Relaxed surfaces of La2O3 (P-3m1)

Miller indices refer to the conventional cell with roughly a = 3.9 Å, c = 6.1 Å. A slab's termination, or an adsorbate's site, needn't be the most stable one. Unless it was free, the lattice is the bulk crystal's, which may come from another functional.

A (01-11) slab with H2O added as an adsorbate (2 H, 12 La and 19 O atoms), relaxed in r2SCAN with the first 10 atoms held:
33
Lattice="1.9677 7.0102 0 -7.8709 0 0 0 0 23.4596" pbc="T T F"
O -1.968 3.946 6.669
O -5.906 3.95 6.668
La -3.933 5.06 7.268
La -0.003 5.066 7.27
O -3.952 0.125 7.659
O -0.019 0.138 7.663
La -5.907 1.893 7.814
La -1.965 1.89 7.818
O -3.938 2.991 8.479
O 0 2.997 8.484
O -3.949 5.64 9.517
O 0.004 5.648 9.526
La -5.9 6.8 10.181
La -1.981 6.791 10.168
O -5.907 1.679 10.444
O -1.965 1.633 10.52
La -3.944 3.538 10.786
La 0.015 3.544 10.794
O -1.969 4.696 11.405
O -5.895 4.701 11.454
O -3.994 0.305 12.506
O 0.052 0.315 12.524
La -1.974 1.403 13.118
La -5.895 1.455 13.216
O -3.884 3.173 13.273
O -0.032 3.213 13.274
La -5.906 5.246 13.709
La -1.96 5.203 13.665
O -0.006 6.342 14.252
O -3.929 6.291 14.426
H -5.781 0.38 15.572
O -5.795 1.351 15.89
H -5.076 1.473 16.513

A (01-11) slab with H2O added as an adsorbate (2 H, 12 La and 19 O atoms), relaxed in r2SCAN with the first 10 atoms held:
33
Lattice="1.9677 7.0102 0 -7.8709 0 0 0 0 23.4596" pbc="T T F"
O -1.968 3.946 6.669
O -5.906 3.95 6.668
La -3.933 5.06 7.268
La -0.003 5.066 7.27
O -3.952 0.125 7.659
O -0.019 0.138 7.663
La -5.907 1.893 7.814
La -1.965 1.89 7.818
O -3.938 2.991 8.479
O 0 2.997 8.484
O -3.945 5.637 9.518
O -0.001 5.639 9.524
La -5.905 6.792 10.182
La -1.977 6.788 10.161
O -1.973 1.644 10.502
O -5.915 1.664 10.477
La -3.941 3.542 10.793
La 0.013 3.544 10.796
O -5.896 4.696 11.438
O -1.961 4.693 11.427
O -3.979 0.308 12.481
O 0.009 0.328 12.513
La -2 1.424 13.121
La -5.91 1.433 13.169
O -3.86 3.159 13.276
O 0.048 3.243 13.309
La -5.981 5.242 13.723
La -1.98 5.244 13.681
O -0.035 6.375 14.268
O -3.912 6.414 14.383
H -4.44 5.77 15.744
O -5.011 5.123 16.281
H -5.374 5.608 17.026

A (01-11) slab with H2O added as an adsorbate (2 H, 12 La and 19 O atoms), relaxed in r2SCAN with the first 10 atoms held:
33
Lattice="1.9677 7.0102 0 -7.8709 0 0 0 0 23.4596" pbc="T T F"
O -1.968 3.946 6.669
O -5.906 3.95 6.668
La -3.933 5.06 7.268
La -0.003 5.066 7.27
O -3.952 0.125 7.659
O -0.019 0.138 7.663
La -5.907 1.893 7.814
La -1.965 1.89 7.818
O -3.938 2.991 8.479
O 0 2.997 8.484
O -3.979 5.616 9.534
O 0.032 5.613 9.53
La -1.986 6.768 10.136
La -5.894 6.8 10.213
O -5.917 1.704 10.336
O -1.977 1.604 10.482
La -3.969 3.513 10.794
La 0.018 3.525 10.752
O -1.949 4.679 11.37
O -5.941 4.65 11.585
O -4.046 0.295 12.457
O 0.082 0.443 12.518
La -2.046 1.352 13.082
O -3.699 3.177 13.224
La -5.844 1.438 13.344
O -0.355 3.27 13.42
La -2.054 5.21 13.653
La -5.878 5.311 13.841
O -0.044 6.327 14.237
H 0.159 3.221 14.26
O -3.932 6.421 14.425
O -6.27 3.142 15.143
H -6.185 2.986 16.085

A (01-11) slab with NH3 added as an adsorbate (3 H, 12 La, 1 N and 18 O atoms), relaxed in r2SCAN with the first 10 atoms held:
34
Lattice="1.9677 7.0102 0 -7.8709 0 0 0 0 23.4596" pbc="T T F"
O -1.968 3.946 6.669
O -5.906 3.95 6.668
La -3.933 5.06 7.268
La -0.003 5.066 7.27
O -3.952 0.125 7.659
O -0.019 0.138 7.663
La -5.907 1.893 7.814
La -1.965 1.89 7.818
O -3.938 2.991 8.479
O 0 2.997 8.484
O -3.946 5.632 9.519
O -0.001 5.638 9.523
La -5.906 6.788 10.176
La -1.977 6.79 10.156
O -5.911 1.659 10.475
O -1.972 1.651 10.488
La -3.938 3.538 10.793
La 0.011 3.542 10.795
O -5.894 4.685 11.443
O -1.965 4.696 11.42
O -3.966 0.32 12.474
O 0.006 0.33 12.498
La -1.986 1.434 13.124
La -5.913 1.422 13.158
O -3.857 3.175 13.311
O 0.004 3.218 13.302
La -5.948 5.255 13.725
La -1.973 5.259 13.669
O -0.025 6.389 14.29
O -3.924 6.4 14.355
H -4.459 5.41 16.074
N -5.115 4.687 16.387
H -4.585 3.849 16.591
H -5.559 4.992 17.244

A (01-11) slab with NH3 added as an adsorbate (3 H, 12 La, 1 N and 18 O atoms), relaxed in r2SCAN with the first 10 atoms held:
34
Lattice="1.9677 7.0102 0 -7.8709 0 0 0 0 23.4596" pbc="T T F"
O -1.968 3.946 6.669
O -5.906 3.95 6.668
La -3.933 5.06 7.268
La -0.003 5.066 7.27
O -3.952 0.125 7.659
O -0.019 0.138 7.663
La -5.907 1.893 7.814
La -1.965 1.89 7.818
O -3.938 2.991 8.479
O 0 2.997 8.484
O -3.977 5.633 9.522
O 0.031 5.651 9.528
La -5.889 6.794 10.229
La -1.991 6.807 10.165
O -5.914 1.688 10.397
O -1.973 1.607 10.548
La -3.95 3.534 10.781
La 0.005 3.541 10.774
O -1.97 4.738 11.325
O -5.911 4.641 11.556
O -4.079 0.28 12.547
O -7.762 0.33 12.589
La -1.993 1.368 13.107
O -3.632 3.199 13.205
O -0.246 3.309 13.233
La -5.903 1.514 13.272
La -1.951 5.083 13.6
La -6.046 5.134 13.827
O -0.046 6.285 14.278
O -3.961 6.36 14.707
N -5.863 2.979 15.338
H -3.895 6.588 15.639
H -5.007 2.95 15.887
H -6.623 2.91 16.012

A (01-11) slab with NH3 added as an adsorbate (3 H, 12 La, 1 N and 18 O atoms), relaxed in r2SCAN with the first 10 atoms held:
34
Lattice="1.9677 7.0102 0 -7.8709 0 0 0 0 23.4596" pbc="T T F"
O -1.968 3.946 6.669
O -5.906 3.95 6.668
La -3.933 5.06 7.268
La -0.003 5.066 7.27
O -3.952 0.125 7.659
O -0.019 0.138 7.663
La -5.907 1.893 7.814
La -1.965 1.89 7.818
O -3.938 2.991 8.479
O 0 2.997 8.484
O -3.952 5.629 9.517
O 0.006 5.642 9.522
La -5.899 6.796 10.174
La -1.982 6.794 10.162
O -5.91 1.673 10.429
O -1.966 1.644 10.513
La -3.946 3.53 10.791
La 0.004 3.538 10.793
O -1.974 4.708 11.408
O -5.904 4.686 11.474
O -3.984 0.318 12.496
O 0.044 0.315 12.51
La -1.974 1.419 13.119
La -5.903 1.438 13.222
O -3.846 3.2 13.286
O -0.088 3.197 13.286
La -1.972 5.22 13.664
La -5.903 5.263 13.714
O 0.001 6.361 14.299
O -3.937 6.346 14.403
H -5.83 0.706 15.907
N -5.842 1.727 16.022
H -5.001 2.004 16.513
H -6.632 1.972 16.605

A (01-11) slab (12 La and 18 O atoms), relaxed in r2SCAN with the first 10 atoms held:
30
Lattice="1.9677 7.0102 0 -7.8709 0 0 0 0 23.4596" pbc="T T F"
O -1.968 3.946 6.669
O -5.906 3.95 6.668
La -3.933 5.06 7.268
La -0.003 5.066 7.27
O -3.952 0.125 7.659
O -0.019 0.138 7.663
La -5.907 1.893 7.814
La -1.965 1.89 7.818
O -3.938 2.991 8.479
O 0 2.997 8.484
O -3.943 5.631 9.515
O -0.005 5.634 9.519
La -5.908 6.79 10.164
La -1.974 6.79 10.162
O -5.909 1.663 10.481
O -1.974 1.659 10.477
La -3.94 3.534 10.795
La -0.003 3.536 10.799
O -5.905 4.693 11.445
O -1.974 4.697 11.442
O -3.942 0.325 12.477
O -0.011 0.324 12.477
La -5.913 1.429 13.147
La -1.978 1.427 13.146
O -3.924 3.186 13.303
O 0.007 3.183 13.3
La -5.915 5.269 13.694
La -1.98 5.267 13.692
O -3.945 6.385 14.295
O -0.01 6.38 14.296
